Relaxed structures: Fd-3m LiZn(111) on Fm-3m Cu(100)

5 cells of LiZn(111) on 12 of Cu(100), with [1-21] along [001]; the film is strained by −0.3% and −4.1% in the plane and +0.9% along its normal. The learned potential PET-MAD placed the film on the substrate, for up to three pairs of terminations. DFT then relaxed up to 6 Å on each side of the interface, with the rest of the substrate held and the rest of the film rigid, and the same atoms of each slab alone.

The interface (84 Cu, 40 Li and 40 Zn atoms), relaxed in r2SCAN+rVV10:
164
Lattice="5.0479 5.0479 0 -10.0957 5.0479 0 0 0 38.4" pbc="T T F"
Cu -2.524 2.523 6.581
Cu 0 2.523 6.581
Cu 2.524 2.523 6.581
Cu -7.572 5.047 6.581
Cu -5.048 5.047 6.581
Cu -2.524 5.047 6.581
Cu 0 5.047 6.581
Cu 2.524 5.047 6.581
Cu 5.048 5.047 6.581
Cu -5.048 7.57 6.581
Cu -2.524 7.57 6.581
Cu 0 7.57 6.581
Cu -1.263 1.261 8.299
Cu 1.261 1.261 8.299
Cu -6.311 3.784 8.299
Cu -3.787 3.785 8.299
Cu -1.263 3.784 8.299
Cu 1.261 3.784 8.299
Cu 3.785 3.785 8.299
Cu -6.311 6.308 8.299
Cu -3.787 6.308 8.299
Cu -1.263 6.308 8.299
Cu 1.261 6.308 8.299
Cu -3.787 8.832 8.299
Cu 0.001 0.001 10.077
Cu -5.047 2.525 10.077
Cu -2.523 2.525 10.077
Cu 0.001 2.525 10.077
Cu 2.525 2.525 10.077
Cu -7.571 5.049 10.077
Cu -5.047 5.049 10.077
Cu -2.523 5.049 10.077
Cu 0.001 5.049 10.077
Cu 2.525 5.049 10.077
Cu -5.047 7.573 10.077
Cu -2.523 7.573 10.077
Cu -1.262 1.262 11.83
Cu 1.262 1.262 11.83
Cu -6.31 3.786 11.83
Cu -3.786 3.786 11.83
Cu -1.262 3.786 11.83
Cu 1.262 3.786 11.83
Cu 3.786 3.786 11.83
Cu -6.31 6.31 11.83
Cu -3.786 6.31 11.83
Cu -1.262 6.31 11.83
Cu 1.262 6.31 11.83
Cu -3.786 8.834 11.83
Cu -0.002 0.003 13.602
Cu -5.043 2.528 13.618
Cu -2.517 2.534 13.609
Cu -0.008 2.521 13.611
Cu -7.559 5.045 13.582
Cu -2.535 5.038 13.6
Cu -0.007 5.046 13.603
Cu -5.038 5.055 13.611
Cu 2.521 5.059 13.582
Cu -7.567 7.57 13.601
Cu -5.051 7.564 13.614
Cu -2.527 7.566 13.603
Cu 1.268 3.796 15.342
Cu -1.297 6.276 15.339
Cu -3.775 8.841 15.342
Cu -1.275 1.253 15.385
Cu -6.308 3.818 15.355
Cu -3.764 3.809 15.412
Cu -1.278 3.789 15.412
Cu 3.763 3.811 15.351
Cu -8.807 6.289 15.35
Cu -6.32 6.296 15.388
Cu -3.782 6.293 15.414
Cu 1.294 6.313 15.355
Cu 0.028 2.492 17.035
Cu -0.034 7.536 16.99
Cu -5.08 7.598 17.034
Cu 0.052 5.071 17.11
Cu -2.499 7.622 17.113
Cu -2.533 2.522 17.233
Cu 2.51 2.556 17.16
Cu -10.064 5.033 17.155
Cu -7.583 5.043 17.187
Cu -5.054 5.038 17.235
Cu 2.519 5.038 17.184
Cu -2.524 5.051 17.274
Zn 1.22 1.377 18.941
Li -4.261 3.312 18.922
Zn -6.19 8.796 18.939
Li -1.234 1.223 18.968
Li -0.603 3.697 18.983
Li -6.349 6.338 18.974
Zn -1.119 6.45 18.951
Li -3.876 6.957 18.983
Zn -6.838 3.843 19.307
Zn 1.323 5.779 19.307
Zn -2.723 4.84 19.763
Zn 1.826 3.425 20.325
Zn -4.138 9.382 20.323
Zn -2.461 2.552 20.709
Zn -5.013 5.105 20.707
Li 0.005 7.567 21.201
Li -0.579 4.535 21.312
Li 3.554 5.074 21.308
Li -7.542 6.066 21.313
Li -3.035 6.985 21.313
Li 0.145 1.901 21.818
Li -5.66 7.704 21.822
Li -6.9 3.86 22.239
Li 1.351 5.705 22.239
Li -2.978 4.583 22.313
Zn 1.953 3.354 23.04
Zn -4.201 9.516 23.04
Zn -2.067 2.358 23.166
Zn -5.201 5.489 23.167
Zn -1.151 6.41 23.229
Zn -4.478 3.083 23.952
Zn -0.44 4.093 23.952
Zn 3.598 5.103 23.952
Zn -7.507 6.112 23.952
Zn -3.469 7.122 23.952
Li 0.234 1.738 24.84
Li -6.833 3.757 24.84
Li -2.795 4.767 24.84
Li 1.243 5.776 24.84
Li -5.824 7.795 24.84
Li -2.127 2.404 25.715
Li 1.911 3.414 25.715
Li -5.156 5.433 25.715
Li -1.118 6.442 25.715
Li -4.147 9.471 25.715
Zn -4.482 3.078 26.604
Zn -0.444 4.087 26.604
Zn 3.594 5.097 26.604
Zn -7.511 6.106 26.604
Zn -3.473 7.116 26.604
Zn 0.249 1.753 27.508
Zn -6.818 3.772 27.508
Zn -2.78 4.782 27.508
Zn 1.258 5.791 27.508
Zn -5.809 7.81 27.508
Li -2.089 2.441 28.246
Li 1.949 3.451 28.246
Li -5.118 5.47 28.246
Li -1.079 6.48 28.246
Li -4.108 9.508 28.246
Li -4.428 3.127 29.233
Li -0.39 4.137 29.233
Li 3.649 5.146 29.233
Li -7.457 6.156 29.233
Li -3.418 7.165 29.233
Zn 0.289 1.788 30.237
Zn -6.777 3.807 30.237
Zn -2.739 4.816 30.237
Zn 1.299 5.826 30.237
Zn -5.768 7.845 30.237
Zn -2.045 2.483 30.745
Zn 1.993 3.493 30.745
Zn -5.074 5.512 30.745
Zn -1.036 6.521 30.745
Zn -4.064 9.55 30.745
Li -4.382 3.176 31.954
Li -0.344 4.186 31.954
Li 3.694 5.196 31.954
Li -7.411 6.205 31.954
Li -3.373 7.215 31.954

The strained slab of Fd-3m LiZn(111) alone (40 Li and 40 Zn atoms), relaxed in r2SCAN+rVV10:
80
Lattice="5.0479 5.0479 0 -10.0957 5.0479 0 0 0 26.88" pbc="T T F"
Li -4.577 2.981 6.67
Li -0.538 3.99 6.67
Li 3.5 5 6.67
Li -7.606 6.01 6.67
Li -3.567 7.019 6.67
Zn 0.153 1.658 7.865
Zn -6.914 3.678 7.865
Zn -2.875 4.687 7.865
Zn 1.163 5.697 7.865
Zn -5.904 7.716 7.865
Zn -2.177 2.358 8.402
Zn 1.861 3.368 8.402
Zn -5.206 5.387 8.402
Zn -1.168 6.397 8.402
Zn -4.197 9.425 8.402
Li -4.522 3.033 9.451
Li -0.484 4.043 9.451
Li 3.555 5.053 9.451
Li -7.551 6.062 9.451
Li -3.513 7.072 9.451
Li 0.213 1.711 10.414
Li -6.854 3.73 10.414
Li -2.816 4.74 10.414
Li 1.222 5.749 10.414
Li -5.845 7.768 10.414
Zn -2.128 2.398 11.208
Zn 1.91 3.408 11.208
Zn -5.157 5.427 11.208
Zn -1.118 6.436 11.208
Zn -4.147 9.465 11.208
Zn -4.468 3.088 12.115
Zn -0.43 4.098 12.115
Zn 3.609 5.107 12.115
Zn -7.497 6.117 12.115
Zn -3.458 7.127 12.115
Li 0.244 1.743 13.002
Li -6.823 3.762 13.002
Li -2.784 4.772 13.002
Li 1.254 5.781 13.002
Li -5.813 7.8 13.002
Li -2.117 2.409 13.878
Li 1.921 3.418 13.878
Li -5.146 5.438 13.878
Li -1.107 6.447 13.878
Li -4.136 9.476 13.878
Zn -4.472 3.083 14.766
Zn -0.433 4.092 14.766
Zn 3.605 5.102 14.766
Zn -7.5 6.111 14.766
Zn -3.462 7.121 14.766
Zn 0.26 1.758 15.671
Zn -6.808 3.777 15.671
Zn -2.769 4.786 15.671
Zn 1.269 5.796 15.671
Zn -5.798 7.815 15.671
Li -2.078 2.446 16.409
Li 1.96 3.456 16.409
Li -5.107 5.475 16.409
Li -1.069 6.484 16.409
Li -4.098 9.513 16.409
Li -4.417 3.132 17.395
Li -0.379 4.141 17.395
Li 3.659 5.151 17.395
Li -7.446 6.16 17.395
Li -3.408 7.17 17.395
Zn 0.3 1.792 18.399
Zn -6.767 3.812 18.399
Zn -2.729 4.821 18.399
Zn 1.31 5.831 18.399
Zn -5.757 7.85 18.399
Zn -2.035 2.488 18.908
Zn 2.004 3.497 18.908
Zn -5.063 5.517 18.908
Zn -1.025 6.526 18.908
Zn -4.054 9.555 18.908
Li -4.372 3.181 20.117
Li -0.333 4.191 20.117
Li 3.705 5.2 20.117
Li -7.4 6.21 20.117
Li -3.362 7.22 20.117
